Relaxed surfaces of MgLu2S4 (Fd-3m)

Miller indices refer to the conventional cell with roughly a = 10.9 Å. A slab's termination, or an adsorbate's site, needn't be the most stable one. Unless it was free, the lattice is the bulk crystal's, which may come from another functional.

A (310) slab (24 Lu, 12 Mg and 48 S atoms), relaxed in r2SCAN:
84
Lattice="10.9495 0 0 0 17.3127 0 0 0 25.7064" pbc="T T F"
S 3.056 7.252 7.518
S 7.8 6.798 7.567
Lu 5.563 7.528 8.18
S 0.091 0.839 8.257
S 5.09 0.92 8.57
S 5.329 10.068 8.605
S 0.097 9.629 8.679
Lu 2.448 1.066 8.805
Lu 2.652 9.534 8.767
Mg 1.959 5.687 8.959
S 8.082 3.392 9.335
S 8.205 12.247 9.304
S 2.835 3.511 9.514
S 2.562 12.091 9.494
Lu 5.558 3.268 9.574
Lu 10.808 12.069 9.628
Mg 4.977 12.38 9.64
Lu 8.235 5.884 9.889
Mg 9.674 1.656 10.011
S 5.494 5.946 10.207
S 10.842 14.584 10.179
S 10.913 6.067 10.272
Mg 7.1 10.364 10.341
S 5.568 14.653 10.31
Lu 8.288 14.594 10.427
Lu 5.416 17.234 10.975
S 8.104 17.168 11.027
S 8.266 8.432 11.094
Lu 10.897 8.597 11.061
S 2.721 0.039 11.152
S 2.642 8.715 11.207
S 5.364 2.445 11.987
Mg 4.111 6.872 11.991
S 0.003 11.111 12.02
S 5.376 11.38 12
Mg 1.274 15.502 11.955
Lu 2.687 2.517 12.122
S 0.025 2.559 12.107
Lu 2.654 11.344 12.103
S 8.224 5.251 12.694
S 2.614 5.114 12.797
Lu 10.852 5.074 12.772
S 8.089 13.93 12.909
Lu 5.377 13.97 12.934
S 2.749 13.793 13.012
Lu 8.128 7.701 13.604
S 5.5 16.485 13.599
Lu 8.162 16.527 13.584
S 10.851 7.664 13.706
S 5.477 7.933 13.686
Mg 9.586 12.172 13.715
S 10.839 16.599 13.719
Mg 6.749 3.542 13.751
S 8.116 10.329 14.499
S 8.196 1.693 14.554
Lu 5.422 10.447 14.645
S 2.792 10.612 14.613
Lu 10.891 1.81 14.731
S 2.629 1.876 14.679
Lu 2.814 4.45 15.279
S 0.093 4.391 15.396
Mg 1.626 8.68 15.365
S 5.438 12.977 15.435
S 5.368 4.46 15.527
S 0.019 13.098 15.499
Mg 4.2 0.075 15.696
Lu 2.76 13.16 15.817
Mg 10.452 6.664 16.067
Lu 5.333 6.975 16.078
Lu 0.084 15.776 16.133
S 8.037 6.953 16.213
S 8.31 15.533 16.193
S 2.731 6.797 16.403
S 2.608 15.652 16.372
Mg 7.434 13.357 16.747
Lu 7.923 0.665 16.901
Lu 8.126 9.51 16.939
S 5.571 9.415 17.027
S 10.564 0.811 17.136
S 10.804 8.976 17.102
S 5.565 0.892 17.449
Lu 0.089 11.516 17.526
S 2.325 12.246 18.14
S 8.531 11.792 18.188

A (100) slab (16 Lu, 8 Mg and 32 S atoms), relaxed in r2SCAN with the first 28 atoms held:
56
Lattice="7.7425 0 0 0 15.485 0 0 0 24.8831" pbc="T T F"
S 3.871 0.088 10.357
Lu 1.936 1.936 10.42
Lu 5.807 1.936 10.42
S 3.871 3.783 10.357
S 3.871 7.831 10.357
Lu 1.936 9.678 10.42
Lu 5.807 9.678 10.42
S 3.871 11.526 10.357
S 0 0.088 10.482
S 0 3.783 10.482
S 0 7.831 10.482
S 0 11.526 10.482
Mg 3.871 5.807 11.788
Mg 3.871 13.549 11.788
S 1.848 1.936 13.095
S 5.895 1.936 13.095
S 1.848 9.678 13.095
S 5.895 9.678 13.095
Lu 0 0 13.157
Lu 0 3.871 13.157
S 1.848 5.807 13.219
S 5.895 5.807 13.219
Lu 0 7.742 13.157
Lu 0 11.614 13.157
S 1.848 13.549 13.219
S 5.895 13.549 13.219
Mg 3.871 1.936 14.526
Mg 3.871 9.678 14.526
S 2.098 5.808 7.53
S 5.644 5.806 7.53
S 2.098 13.548 7.53
S 5.644 13.551 7.53
S 5.652 1.936 7.848
Lu 3.871 3.896 7.779
Lu 3.871 7.718 7.779
S 2.091 9.678 7.848
Lu 3.871 11.639 7.779
Lu 3.871 15.46 7.779
S 2.073 1.936 7.873
S 5.67 9.678 7.873
Mg 0 5.807 8.694
Mg 0 13.549 8.694
Lu 5.696 5.695 15.722
Lu 2.046 5.919 15.722
Lu 2.046 13.438 15.722
Lu 5.696 13.661 15.722
Mg 1.223 1.936 15.765
Mg 6.52 9.678 15.765
S 0.071 4.051 15.958
S 7.672 7.563 15.958
S 7.672 11.793 15.958
S 0.071 15.305 15.958
S 3.713 3.919 16.061
S 4.03 7.695 16.061
S 4.03 11.661 16.061
S 3.713 15.438 16.061
